Relaxed point defects in Mg3Ga4Al2Te12 (P1)

Each is one defect in a periodic cell, named by the atoms that it adds and removes. Nearby atoms may have rearranged, and its site needn't be the most stable one. Unless it was free, the lattice is the bulk crystal's, which may come from another functional.

Al in place of one Te atom (Al7Ga12Mg9Te35, charge +1), relaxed in r2SCAN:
63
Lattice="6.7153 -3.9882 8.2747 5.8262 -5.2098 -8.277 9.6138 13.1608 -8.2789" pbc="T T T"
Te 12.85 5.944 -13.761
Mg 17.508 5.553 -12.561
Al 13.496 7.632 -11.771
Te 15.661 6.607 -10.544
Te 11.496 7.809 -10.07
Te 10.825 0.529 -9.407
Te 16.536 2.281 -8.814
Mg 9.748 -1.985 -8.74
Al 12.479 9.273 -8.024
Mg 15.89 5.876 -7.756
Te 8.982 5.582 -7.71
Te 18.587 5.571 -7.691
Te 7.631 -1.634 -6.913
Te 14.185 7.735 -6.758
Ga 7.842 3.481 -6.683
Te 13.446 0.456 -6.556
Ga 17.698 3.371 -6.624
Te 10.45 9.648 -6.464
Te 9.74 1.97 -5.611
Mg 12.486 -1.994 -5.517
Mg 9.666 7.129 -5.543
Te 8.744 -5.151 -5.235
Te 15.509 4.004 -5.243
Te 5.799 4.06 -5.131
Ga 8.549 -0.346 -4.792
Ga 18.266 -0.335 -4.768
Ga 15.306 9.041 -4.761
Te 14.623 -3.509 -4.489
Te 4.929 -3.393 -4.51
Te 11.73 5.577 -4.432
Mg 4.78 1.552 -4.343
Mg 14.417 1.51 -4.232
Te 7.759 7.687 -3.553
Te 17.316 7.742 -3.648
Te 10.527 -1.574 -3.535
Al 10.619 3.381 -3.495
Ga 16.386 5.364 -3.114
Ga 9.622 -4.004 -2.986
Ga 6.8 5.279 -3.015
Te 6.771 0.137 -2.932
Te 16.502 0.15 -2.917
Te 13.583 9.351 -2.822
Te 2.692 1.84 -2.517
Te 12.327 1.768 -2.419
Ga 12.647 6.903 -2.359
Ga 15.542 -2.279 -2.348
Ga 5.78 -2.223 -2.178
Al 7.316 -4.14 -2.013
Te 11.586 -5.448 -1.85
Te 8.658 3.772 -1.756
Te 14.644 5.704 -1.165
Te 13.545 -1.699 -0.628
Te 3.711 -1.565 -0.635
Mg 13.623 3.172 -0.439
Al 12.609 -4.034 0.201
Al 9.709 5.152 0.298
Te 6.045 1.701 0.53
Te 11.531 3.612 1.392
Te 10.46 -3.417 1.526
Ga 4.92 -0.416 1.482
Te 6.849 -1.916 2.525
Mg 9.621 -5.826 2.625
Al 7.726 -0.517 4.681

Al in place of one Te atom (Al7Ga12Mg9Te35, charge +3), relaxed in r2SCAN:
63
Lattice="6.7153 -3.9882 8.2747 5.8262 -5.2098 -8.277 9.6138 13.1608 -8.2789" pbc="T T T"
Te 12.969 5.839 -13.75
Mg 17.428 5.437 -12.357
Al 13.683 7.324 -11.579
Te 15.319 5.612 -10.542
Te 11.582 7.694 -10.011
Te 10.702 0.531 -9.43
Te 16.648 2.2 -8.842
Mg 9.501 -1.883 -8.704
Al 12.655 9.226 -8.099
Mg 16.131 5.581 -7.904
Te 8.897 5.584 -7.742
Te 18.88 5.424 -7.649
Te 15.088 8.148 -7.277
Te 7.282 -1.515 -6.938
Te 13.425 0.584 -6.685
Ga 17.874 3.237 -6.662
Ga 7.691 3.533 -6.74
Te 10.737 9.525 -6.447
Te 9.636 2.041 -5.739
Mg 12.473 -1.788 -5.594
Mg 9.613 7.094 -5.548
Te 15.665 4.009 -5.319
Te 8.419 -5.15 -5.182
Te 5.633 3.997 -5.175
Ga 8.344 -0.15 -4.913
Ga 18.275 -0.374 -4.779
Ga 15.453 8.895 -4.729
Te 14.581 -3.351 -4.556
Te 11.766 5.587 -4.534
Mg 4.53 1.574 -4.349
Mg 14.426 1.58 -4.336
Te 5.191 -3.551 -3.996
Ga 9.991 -3.852 -3.639
Te 10.39 -1.356 -3.612
Al 10.575 3.422 -3.595
Te 17.469 7.655 -3.598
Te 7.686 7.544 -3.549
Ga 16.506 5.256 -3.103
Te 6.648 0.244 -2.964
Te 16.487 0.217 -2.959
Ga 6.682 5.187 -3.042
Te 13.686 9.219 -2.891
Te 12.285 1.787 -2.56
Te 2.494 1.873 -2.486
Ga 15.486 -2.169 -2.366
Ga 12.716 6.776 -2.395
Te 11.424 -5.359 -2.031
Ga 6.121 -2.14 -1.879
Te 8.623 3.732 -1.812
Te 14.72 5.605 -1.198
Te 13.383 -1.595 -0.718
Te 3.776 -1.54 -0.666
Mg 13.541 3.138 -0.499
Al 12.361 -3.886 0.038
Al 9.701 5.118 0.239
Al 7.371 -3.066 0.272
Te 5.804 1.797 0.594
Te 10.053 -3.581 1.427
Te 11.498 3.581 1.378
Ga 4.633 -0.308 1.5
Te 6.642 -1.774 2.609
Mg 9.843 -6.167 2.813
Al 7.774 -0.323 4.664

Al in place of one Te atom (Al7Ga12Mg9Te35, charge -1), relaxed in r2SCAN:
63
Lattice="6.7153 -3.9882 8.2747 5.8262 -5.2098 -8.277 9.6138 13.1608 -8.2789" pbc="T T T"
Mg 17.323 5.586 -12.527
Te 13.493 2.498 -11.861
Al 13.508 7.442 -11.799
Te 15.183 5.791 -10.728
Te 11.496 7.769 -10.098
Te 10.802 0.49 -9.374
Te 16.426 2.302 -8.88
Mg 9.725 -2.032 -8.681
Mg 16.431 7.232 -8.731
Al 12.573 9.137 -8.031
Te 8.937 5.679 -7.692
Te 18.531 5.672 -7.72
Te 14.298 7.498 -6.924
Te 7.677 -1.564 -6.835
Ga 17.441 3.538 -6.702
Ga 7.824 3.561 -6.677
Te 13.458 0.415 -6.515
Te 10.514 9.637 -6.548
Te 19.354 2.039 -5.646
Te 9.764 2.092 -5.629
Mg 12.539 -2.056 -5.508
Mg 9.63 7.208 -5.526
Te 8.59 -5.12 -5.212
Te 5.762 4.035 -5.108
Te 15.371 3.998 -5.136
Ga 15.276 8.897 -4.914
Ga 8.65 -0.265 -4.79
Ga 18.189 -0.274 -4.801
Te 4.976 -3.525 -4.447
Te 11.696 5.669 -4.414
Te 14.532 -3.654 -4.344
Mg 4.901 1.514 -4.188
Mg 14.422 1.514 -4.185
Te 10.594 -1.517 -3.598
Te 17.273 7.697 -3.644
Al 10.613 3.459 -3.497
Ga 9.734 -4.02 -3.054
Ga 16.365 5.313 -3.082
Ga 6.735 5.31 -3.035
Te 13.575 9.39 -2.966
Te 6.922 0.14 -2.856
Te 16.453 0.091 -2.882
Te 2.777 1.703 -2.438
Te 12.298 1.838 -2.395
Ga 5.905 -2.262 -2.307
Ga 15.485 -2.334 -2.286
Ga 12.623 6.982 -2.328
Al 11.765 -5.027 -2.007
Te 8.62 3.807 -1.779
Te 7.897 -3.48 -1.178
Te 14.62 5.776 -1.135
Te 3.854 -1.704 -0.624
Te 13.536 -1.675 -0.543
Mg 13.577 3.264 -0.418
Al 12.579 -4.071 0.228
Al 9.694 5.171 0.279
Te 6.006 1.619 0.591
Te 11.459 3.588 1.401
Ga 4.845 -0.484 1.597
Te 10.56 -3.485 1.775
Te 6.839 -2.034 2.459
Mg 9.661 -5.925 2.718
Al 7.638 -0.833 4.752

Al in place of one Te atom (Al7Ga12Mg9Te35, charge -3), relaxed in r2SCAN:
63
Lattice="6.7153 -3.9882 8.2747 5.8262 -5.2098 -8.277 9.6138 13.1608 -8.2789" pbc="T T T"
Mg 17.586 5.603 -12.276
Al 13.522 7.38 -11.683
Te 15.26 5.794 -10.604
Te 11.561 7.791 -9.937
Te 10.781 0.505 -9.444
Te 16.452 2.31 -8.836
Mg 9.698 -2.008 -8.748
Mg 16.373 7.269 -8.534
Al 15.497 0.04 -8.013
Al 12.608 9.18 -7.851
Te 8.768 5.586 -7.801
Te 18.437 5.657 -7.561
Te 7.606 -1.745 -6.925
Ga 7.732 3.415 -6.794
Ga 17.36 3.466 -6.642
Te 14.404 7.759 -6.562
Te 13.424 0.459 -6.511
Te 10.616 9.556 -6.247
Te 9.643 1.942 -5.676
Mg 12.529 -2.019 -5.554
Te 19.354 2.038 -5.568
Mg 9.667 7 -5.6
Te 8.57 -5.155 -5.312
Te 5.734 3.974 -5.161
Te 15.394 4.025 -4.998
Ga 8.552 -0.408 -4.888
Ga 18.194 -0.304 -4.846
Te 11.642 5.397 -4.574
Te 14.696 -3.489 -4.544
Te 4.947 -3.592 -4.404
Mg 4.862 1.472 -4.242
Mg 14.368 1.54 -4.16
Te 10.525 -1.609 -3.671
Te 7.68 7.645 -3.677
Al 10.536 3.348 -3.571
Te 17.329 7.748 -3.479
Ga 9.735 -4.119 -3.123
Ga 6.729 5.271 -3.089
Te 6.863 0.059 -2.923
Te 16.464 0.118 -2.915
Ga 16.374 5.345 -2.927
Ga 12.747 7.355 -2.717
Te 2.721 1.854 -2.559
Te 14.187 10.316 -2.563
Ga 15.464 -2.296 -2.354
Te 12.198 1.724 -2.404
Ga 5.87 -2.326 -2.277
Al 11.521 -5.532 -2.127
Te 8.592 3.812 -1.786
Te 7.887 -3.53 -1.207
Te 14.575 5.775 -1.125
Te 13.429 -1.916 -0.639
Te 3.848 -1.688 -0.588
Mg 13.503 3.3 -0.546
Al 12.422 -4.415 0.058
Te 5.989 1.684 0.517
Te 11.438 3.613 1.336
Ga 4.904 -0.443 1.573
Te 10.562 -3.607 1.74
Te 7.069 -1.805 2.318
Mg 9.614 -5.956 2.843
Ga 5.881 -3.816 3.616
Al 7.683 -0.494 4.618

Al in place of one Te atom (Al7Ga12Mg9Te35, charge +2, atomic moments summing to 0.5 μB), relaxed in r2SCAN:
63
Lattice="6.7153 -3.9882 8.2747 5.8262 -5.2098 -8.277 9.6138 13.1608 -8.2789" pbc="T T T"
Te 12.84 5.888 -13.8
Mg 17.529 5.468 -12.568
Te 13.59 2.496 -11.829
Al 13.467 7.514 -11.784
Te 15.629 6.488 -10.568
Te 11.506 7.781 -10.069
Te 10.834 0.568 -9.378
Te 16.537 2.274 -8.823
Mg 9.746 -1.933 -8.708
Al 12.514 9.22 -8.026
Te 8.966 5.593 -7.714
Te 18.657 5.551 -7.657
Mg 15.96 5.901 -7.71
Te 7.609 -1.614 -6.889
Ga 7.807 3.512 -6.682
Te 14.2 7.703 -6.725
Te 13.445 0.481 -6.558
Ga 17.703 3.344 -6.64
Te 10.471 9.67 -6.512
Te 9.737 2.022 -5.635
Mg 9.655 7.15 -5.558
Mg 12.53 -1.959 -5.497
Te 8.731 -5.191 -5.255
Te 15.524 4.003 -5.253
Te 5.787 4.079 -5.091
Ga 18.241 -0.373 -4.762
Ga 8.553 -0.265 -4.835
Ga 15.325 9.031 -4.741
Te 4.995 -3.512 -4.523
Te 14.614 -3.512 -4.435
Te 11.721 5.591 -4.448
Mg 4.723 1.611 -4.272
Mg 14.417 1.52 -4.228
Te 17.334 7.725 -3.611
Te 10.513 -1.504 -3.533
Al 10.613 3.405 -3.494
Ga 9.686 -3.933 -3.12
Ga 16.385 5.342 -3.11
Ga 6.806 5.309 -2.991
Te 6.802 0.187 -2.92
Te 16.499 0.163 -2.906
Te 13.608 9.336 -2.793
Al 7.189 -4.257 -2.479
Te 2.639 1.846 -2.423
Te 12.304 1.765 -2.437
Ga 12.646 6.885 -2.363
Ga 15.538 -2.254 -2.307
Ga 5.807 -2.131 -2.277
Te 11.499 -5.408 -1.811
Te 8.65 3.778 -1.753
Te 14.637 5.677 -1.172
Te 13.513 -1.675 -0.617
Te 3.802 -1.619 -0.635
Mg 13.59 3.155 -0.439
Al 12.584 -3.992 0.239
Al 9.708 5.148 0.304
Te 6.042 1.73 0.559
Te 11.501 3.577 1.401
Ga 4.99 -0.422 1.479
Te 10.458 -3.411 1.606
Te 6.875 -1.91 2.581
Mg 9.633 -5.828 2.657
Al 7.691 -0.497 4.748

Al in place of one Te atom (Al7Ga12Mg9Te35, charge -2, atomic moments summing to 0.5 μB), relaxed in r2SCAN:
63
Lattice="6.7153 -3.9882 8.2747 5.8262 -5.2098 -8.277 9.6138 13.1608 -8.2789" pbc="T T T"
Mg 17.496 5.678 -12.379
Al 13.519 7.401 -11.716
Te 15.241 5.795 -10.647
Te 11.54 7.798 -9.982
Te 10.776 0.494 -9.428
Te 16.43 2.335 -8.819
Mg 9.709 -2.027 -8.744
Mg 16.393 7.261 -8.595
Al 15.497 0.007 -8.009
Al 12.607 9.185 -7.909
Te 8.827 5.592 -7.745
Te 18.467 5.653 -7.617
Te 7.645 -1.67 -6.906
Ga 7.744 3.422 -6.765
Te 14.375 7.685 -6.671
Ga 17.38 3.511 -6.618
Te 13.435 0.457 -6.511
Te 10.598 9.591 -6.332
Mg 12.531 -2.034 -5.55
Te 9.707 2.021 -5.642
Te 19.338 2.037 -5.582
Mg 9.643 7.085 -5.565
Te 8.575 -5.1 -5.35
Te 5.727 3.985 -5.159
Te 15.363 4.033 -5.022
Ga 8.605 -0.362 -4.852
Ga 18.175 -0.297 -4.816
Ga 15.456 9.233 -4.78
Te 14.628 -3.568 -4.491
Te 4.967 -3.585 -4.432
Te 11.691 5.614 -4.408
Mg 4.866 1.471 -4.249
Mg 14.388 1.529 -4.16
Te 10.56 -1.613 -3.638
Te 7.661 7.666 -3.639
Al 10.581 3.441 -3.528
Te 17.328 7.747 -3.545
Ga 9.723 -4.132 -3.12
Ga 6.707 5.282 -3.083
Ga 16.392 5.358 -2.984
Te 6.883 0.088 -2.918
Te 16.443 0.092 -2.894
Te 14.023 10.073 -2.71
Te 2.735 1.792 -2.533
Te 12.235 1.791 -2.396
Ga 12.732 7.218 -2.368
Ga 5.884 -2.301 -2.308
Ga 15.449 -2.333 -2.339
Al 11.491 -5.586 -2.111
Te 8.596 3.824 -1.792
Te 7.886 -3.518 -1.222
Te 14.652 5.792 -1.065
Te 13.434 -1.896 -0.623
Te 3.85 -1.684 -0.626
Mg 13.54 3.287 -0.479
Al 12.424 -4.4 0.066
Te 6.012 1.675 0.515
Te 11.441 3.609 1.362
Ga 4.902 -0.447 1.546
Te 10.553 -3.586 1.727
Te 7.031 -1.865 2.306
Mg 9.647 -5.957 2.793
Al 7.66 -0.63 4.636

Ga in place of one Mg atom (Al12Ga25Mg17Te72, charge +1), relaxed in r2SCAN:
126
Lattice="0.8794 14.3908 8.275 -15.4497 5.2182 8.2792 9.6332 -13.1778 8.2746" pbc="T T T"
Te -0.834 1.651 3.826
Mg 1.878 -2.459 4.087
Te -4.856 3.704 4.671
Al -1.93 -0.545 4.768
Ga -5.788 1.317 5.208
Te 3.94 -3.849 5.381
Te 1.098 5.338 5.368
Te -0.249 -2.167 5.873
Ga 0.095 2.936 5.928
Te -3.163 6.989 5.859
Ga 2.994 -6.268 5.959
Ga -9.542 2.936 5.951
Te -3.928 -0.196 6.474
Te -7.545 1.745 7.147
Te 2.125 1.779 7.124
Te 5.004 -7.449 7.15
Te -0.842 10.935 7.159
Te -1.913 3.514 7.647
Te 0.987 -5.677 7.668
Te -11.538 3.552 7.674
Mg 1.044 -0.742 7.848
Mg -1.884 8.417 7.842
Al -2.843 1.191 8.525
Al -5.764 10.292 8.541
Te 3.111 -2.34 8.839
Te 0.2 6.844 8.837
Te -9.41 6.9 8.926
Te -1.078 -0.39 9.657
Te -3.991 8.752 9.685
Ga 1.983 -4.44 9.861
Ga -10.556 4.719 9.894
Ga -0.934 4.748 9.852
Ga -3.857 13.923 9.871
Te 7.638 -7.506 10.024
Te -4.906 1.694 10.004
Te 4.704 1.683 10.013
Te 1.786 10.882 10.011
Te -7.876 10.669 10.104
Te 3.915 -5.933 10.908
Te -8.615 3.251 10.907
Te 0.994 3.263 10.906
Te -1.919 12.442 10.905
Mg 6.734 -9.972 10.986
Mg -5.794 -0.767 10.995
Mg 3.824 -0.781 10.994
Ga -8.739 8.324 11.023
Mg 0.911 8.411 10.992
Te -0.07 -3.939 11.425
Te -2.984 5.246 11.43
Te -12.616 5.255 11.417
Te -5.93 14.413 11.411
Ga 2.766 -8.232 11.741
Ga -9.778 0.933 11.749
Ga -0.149 0.951 11.725
Ga -3.063 10.137 11.73
Ga -12.681 10.183 11.667
Te -3.738 -2.329 12.117
Te 5.872 -2.343 12.117
Te 2.957 6.85 12.119
Te -6.734 6.909 12.088
Mg -1.035 -6.419 12.336
Mg -3.922 2.761 12.342
Mg 8.628 -6.435 12.363
Mg 5.671 2.76 12.364
Mg -6.89 11.962 12.395
Te 1.875 -0.263 12.945
Te -10.602 8.893 12.852
Te -1.045 8.926 12.946
Al 4.795 -4.549 13.04
Te -7.744 -0.259 12.956
Al -7.795 4.655 13.038
Al 1.861 4.652 13.049
Al -4.837 -4.523 13.054
Al -10.686 13.869 13.051
Ga -8.682 -2.646 13.495
Ga 0.947 -2.649 13.477
Ga -11.59 6.5 13.478
Ga -1.973 6.54 13.484
Te -4.801 10.585 13.647
Te 1.009 -7.821 13.657
Te 7.714 1.345 13.67
Te -1.875 1.367 13.651
Te 3.533 3.014 14.149
Te -6.068 3.079 14.11
Te -3.144 -6.154 14.154
Ga 6.774 -1.076 14.238
Ga -2.824 -1.04 14.222
Ga -5.77 8.205 14.241
Te -9.031 12.215 14.154
Te 2.786 -4.206 14.748
Te -6.833 -4.176 14.763
Te -9.752 5.011 14.767
Te -0.135 5.013 14.76
Te -12.669 14.23 14.766
Te -0.799 -2.204 15.428
Te -3.774 6.97 15.394
Te -4.833 -0.458 15.938
Te 4.742 -0.521 15.983
Te -7.767 8.736 15.957
Mg -1.889 -4.68 16.109
Mg 4.811 4.441 16.132
Mg -4.807 4.467 16.138
Mg -7.723 13.634 16.136
Al -5.766 -2.78 16.804
Al -8.676 6.403 16.832
Al 0.939 6.392 16.816
Al -11.595 15.604 16.827
Te 6.89 2.844 17.112
Te -2.72 2.88 17.111
Te -5.631 12.058 17.114
Te -3.993 -4.378 17.928
Te -9.836 14.011 17.945
Te -6.919 4.814 17.952
Te 2.7 4.812 17.961
Ga -3.852 0.786 18.133
Ga -6.76 9.973 18.16
Te -1.139 6.899 18.27
Te -1.891 -0.694 19.163
Te -4.836 8.463 19.196
Mg -2.011 4.443 19.269
Te -5.893 1.27 19.709
Te -8.82 10.458 19.712
Ga -5.997 6.159 20.025
Te 0.047 2.88 20.39
Te -3.963 4.949 21.226
Ga -4.894 2.566 21.77

Al in place of one Mg atom (Al13Ga24Mg17Te72, charge +1), relaxed in r2SCAN:
126
Lattice="0.8794 14.3908 8.275 -15.4497 5.2182 8.2792 9.6332 -13.1778 8.2746" pbc="T T T"
Te -0.833 1.652 3.825
Mg 1.876 -2.461 4.089
Te -4.856 3.705 4.67
Al -1.931 -0.544 4.767
Ga -5.786 1.318 5.209
Te 3.941 -3.849 5.381
Te 1.097 5.34 5.367
Te -0.251 -2.167 5.874
Ga 0.096 2.937 5.927
Te -3.164 6.99 5.86
Ga 2.994 -6.267 5.959
Ga -9.541 2.937 5.95
Te -3.927 -0.196 6.474
Te -7.545 1.744 7.147
Te 2.125 1.778 7.123
Te 5.004 -7.449 7.15
Te -0.842 10.935 7.158
Te -1.912 3.515 7.647
Te 0.987 -5.676 7.668
Te -11.537 3.551 7.675
Mg 1.044 -0.742 7.848
Mg -1.883 8.417 7.841
Al -2.842 1.191 8.524
Al -5.762 10.291 8.537
Te 3.112 -2.34 8.838
Te 0.201 6.844 8.837
Te -9.419 6.904 8.939
Te -1.078 -0.39 9.657
Te -3.99 8.752 9.684
Ga 1.983 -4.44 9.861
Ga -10.559 4.715 9.898
Ga -0.933 4.748 9.852
Ga -3.857 13.924 9.871
Te 7.637 -7.505 10.024
Te -4.905 1.695 10.004
Te 4.704 1.684 10.012
Te 1.785 10.882 10.012
Te -7.87 10.661 10.109
Te 3.915 -5.933 10.906
Te -8.616 3.25 10.908
Te 0.995 3.263 10.906
Te -1.919 12.443 10.905
Mg 6.735 -9.971 10.986
Mg -5.793 -0.765 10.995
Mg 3.825 -0.78 10.992
Al -8.735 8.327 11.027
Mg 0.911 8.411 10.992
Te -0.071 -3.938 11.424
Te -2.984 5.247 11.429
Te -12.618 5.252 11.421
Te -5.929 14.416 11.412
Ga 2.766 -8.232 11.739
Ga -9.778 0.931 11.749
Ga -0.149 0.951 11.724
Ga -3.063 10.139 11.729
Ga -12.682 10.187 11.666
Te -3.737 -2.327 12.117
Te 5.873 -2.343 12.116
Te 2.958 6.85 12.119
Te -6.745 6.911 12.096
Mg -1.033 -6.419 12.337
Mg -3.922 2.763 12.342
Mg 8.628 -6.434 12.363
Mg 5.671 2.76 12.363
Mg -6.892 11.967 12.398
Te -10.602 8.891 12.847
Te 1.876 -0.263 12.943
Te -1.045 8.927 12.946
Al 4.795 -4.549 13.038
Te -7.743 -0.259 12.957
Al -7.795 4.649 13.04
Al 1.861 4.653 13.049
Al -4.836 -4.523 13.055
Al -10.687 13.871 13.052
Ga -8.682 -2.646 13.495
Ga 0.947 -2.649 13.475
Ga -11.587 6.496 13.483
Ga -1.972 6.541 13.482
Te -4.8 10.59 13.646
Te 1.013 -7.821 13.656
Te 7.715 1.346 13.669
Te -1.875 1.369 13.65
Te 3.533 3.014 14.148
Te -6.067 3.076 14.114
Te -3.143 -6.153 14.155
Ga 6.775 -1.075 14.237
Ga -2.823 -1.038 14.222
Ga -5.768 8.211 14.246
Te -9.033 12.215 14.156
Te 2.784 -4.207 14.747
Te -6.833 -4.176 14.763
Te -9.751 5.006 14.772
Te -0.135 5.014 14.76
Te -12.67 14.23 14.767
Te -0.797 -2.203 15.427
Te -3.773 6.972 15.393
Te -4.832 -0.457 15.938
Te 4.743 -0.521 15.983
Te -7.767 8.738 15.959
Mg -1.89 -4.676 16.109
Mg 4.811 4.441 16.131
Mg -4.806 4.469 16.138
Mg -7.723 13.635 16.136
Al -5.767 -2.779 16.804
Al -8.675 6.403 16.833
Al 0.94 6.392 16.817
Al -11.596 15.604 16.827
Te 6.891 2.844 17.112
Te -2.72 2.881 17.111
Te -5.631 12.059 17.115
Te -3.995 -4.376 17.928
Te -9.837 14.01 17.945
Te -6.918 4.815 17.952
Te 2.7 4.812 17.959
Ga -3.852 0.787 18.132
Ga -6.759 9.974 18.163
Te -1.138 6.9 18.271
Te -1.89 -0.691 19.164
Te -4.835 8.464 19.197
Mg -2.011 4.444 19.269
Te -5.893 1.271 19.708
Te -8.82 10.459 19.713
Ga -5.996 6.16 20.025
Te 0.047 2.88 20.39
Te -3.962 4.949 21.226
Ga -4.894 2.566 21.77

Mg in place of one Ga atom (Al12Ga23Mg19Te72, charge -1), relaxed in r2SCAN:
126
Lattice="0.8794 14.3908 8.275 -15.4497 5.2182 8.2792 9.6332 -13.1778 8.2746" pbc="T T T"
Te -0.841 1.574 3.718
Mg 1.867 -2.415 4.091
Te -4.824 3.713 4.629
Al -1.928 -0.525 4.731
Ga -5.758 1.336 5.205
Te 3.931 -3.843 5.37
Te 1.109 5.504 5.377
Te -3.146 7.022 5.829
Te -0.284 -2.191 5.859
Mg 0.056 2.981 5.926
Ga 2.999 -6.259 5.951
Ga -9.533 2.948 5.958
Te -3.915 -0.166 6.479
Te -7.519 1.772 7.144
Te -0.829 10.936 7.145
Te 5.004 -7.443 7.156
Te 2.137 1.691 7.177
Te 0.993 -5.673 7.667
Te -11.53 3.538 7.683
Te -2.059 3.576 7.732
Mg 1.015 -0.738 7.819
Mg -1.888 8.423 7.841
Al -5.761 10.368 8.532
Al -2.886 1.244 8.556
Te 3.09 -2.338 8.838
Te 0.17 6.843 8.865
Te -9.42 6.86 8.851
Te -1.111 -0.374 9.648
Te -4.011 8.769 9.653
Ga 1.989 -4.435 9.864
Ga -1.005 4.743 9.861
Ga -10.55 4.767 9.891
Ga -3.851 13.933 9.852
Te 7.644 -7.51 10.025
Te -7.819 10.87 10.015
Te 1.805 10.872 10.017
Te -4.959 1.663 10.057
Te 4.746 1.699 10.052
Te 3.919 -5.929 10.903
Te -8.611 3.272 10.927
Te 0.968 3.273 10.891
Te -1.941 12.421 10.897
Mg 6.786 -10.017 10.96
Mg -5.811 -0.782 11.018
Mg 3.817 -0.761 10.975
Mg -8.726 8.42 11.017
Mg 0.898 8.415 10.996
Te -0.068 -3.941 11.425
Te -12.593 5.266 11.443
Te -5.904 14.441 11.419
Te -3.01 5.26 11.479
Ga 2.78 -8.243 11.725
Ga -9.774 0.966 11.739
Ga -0.164 0.957 11.707
Ga -3.087 10.132 11.712
Ga -12.676 10.209 11.767
Te -3.742 -2.328 12.12
Te 5.871 -2.322 12.099
Te -6.66 6.861 12.122
Te 2.956 6.854 12.116
Mg 8.674 -6.411 12.35
Mg -1.016 -6.413 12.365
Mg -3.95 2.764 12.366
Mg 5.705 2.761 12.385
Mg -6.857 11.966 12.354
Te 1.863 -0.258 12.927
Te -1.064 8.925 12.944
Al 4.799 -4.529 13.033
Te -7.757 -0.253 12.966
Al 1.846 4.653 13.026
Te -10.662 8.923 12.955
Al -10.662 13.865 13.044
Al -4.833 -4.52 13.059
Al -7.742 4.663 13.07
Ga -8.674 -2.642 13.505
Ga 0.947 -2.647 13.481
Ga -11.611 6.538 13.543
Ga -1.984 6.541 13.511
Te 1.047 -7.819 13.646
Te -1.881 1.365 13.648
Te -4.811 10.545 13.642
Te 7.767 1.357 13.669
Te 3.529 3.026 14.125
Te -8.986 12.229 14.146
Te -3.149 -6.148 14.153
Ga 6.801 -1.056 14.216
Ga -2.821 -1.046 14.229
Te -6.068 3.024 14.163
Ga -5.753 8.137 14.238
Te 2.798 -4.178 14.743
Te -6.819 -4.16 14.775
Te -9.722 5.014 14.774
Te -0.124 5.014 14.765
Te -12.651 14.226 14.762
Te -0.81 -2.23 15.423
Te -3.742 6.977 15.451
Te 4.788 -0.485 15.929
Te -4.818 -0.464 15.951
Te -7.756 8.731 15.953
Mg -1.874 -4.729 16.149
Mg 4.799 4.449 16.11
Mg -4.791 4.463 16.135
Mg -7.701 13.658 16.122
Al -5.739 -2.787 16.84
Al -8.672 6.402 16.826
Al 0.949 6.395 16.812
Al -11.583 15.605 16.812
Te -2.703 2.887 17.116
Te 6.861 2.861 17.068
Te -5.631 12.06 17.124
Te 2.706 4.812 17.94
Te -9.815 14.019 17.94
Te -3.961 -4.343 17.97
Te -6.901 4.824 17.95
Ga -3.813 0.778 18.144
Ga -6.756 9.959 18.144
Te -1.108 6.902 18.296
Te -1.85 -0.682 19.161
Te -4.822 8.475 19.198
Mg -1.995 4.442 19.275
Te -5.879 1.307 19.677
Te -8.8 10.459 19.723
Ga -5.969 6.158 20.015
Te 0.062 2.892 20.395
Te -3.943 4.951 21.231
Ga -4.877 2.559 21.762
